Relaxed crystal structures

Sb2AsSe2 (C2/m), relaxed in r2SCAN+rVV10:
{"group": "C2/m", "cell": {"a": 12.829, "b": 3.687, "c": 14.358, "beta": 111.47}, "sites": [["Sb", "4i", 0.3762, 0, 0.4632], ["Sb", "4i", 0.1496, 0, 0.1583], ["As", "4i", 0.1793, 0, 0.98], ["Se", "4i", 0.1092, 0, 0.4037], ["Se", "4i", 0.7965, 0, 0.2524]]}

InSbS2 (Pm), relaxed in r2SCAN+rVV10:
{"group": "Pm", "cell": {"a": 6.523, "b": 3.918, "c": 8.109, "beta": 91.51}, "sites": [["In", "1a", 0.2225, 0, 0.018], ["In", "1b", 0.7285, 0.5, 1.0147], ["Sb", "1a", 0.7723, 0, 0.5224], ["Sb", "1b", 0.4505, 0.5, 0.5317], ["S", "1a", 0.5669, 0, 0.1829], ["S", "1b", 0.3921, 0.5, 0.8319], ["S", "1a", 0.8765, 0, 0.8249], ["S", "1b", 0.0674, 0.5, 0.1755]]}

BiSb3Se6 (P21/m), relaxed in r2SCAN+rVV10:
{"group": "P2_1/m", "cell": {"a": 11.979, "b": 4.025, "c": 11.586, "beta": 89.68}, "sites": [["Bi", "2e", 0.5144, 0.25, 0.1683], ["Sb", "2e", 0.6481, 0.75, 0.4529], ["Sb", "2e", 0.0274, 0.25, 0.3305], ["Sb", "2e", 0.1446, 0.75, 0.0372], ["Se", "2e", 0.629, 0.75, 0.0525], ["Se", "2e", 0.7119, 0.25, 0.3034], ["Se", "2e", 0.447, 0.75, 0.3703], ["Se", "2e", 0.1264, 0.75, 0.4443], ["Se", "2e", 0.2086, 0.25, 0.1929], ["Se", "2e", 0.9458, 0.75, 0.1287]]}
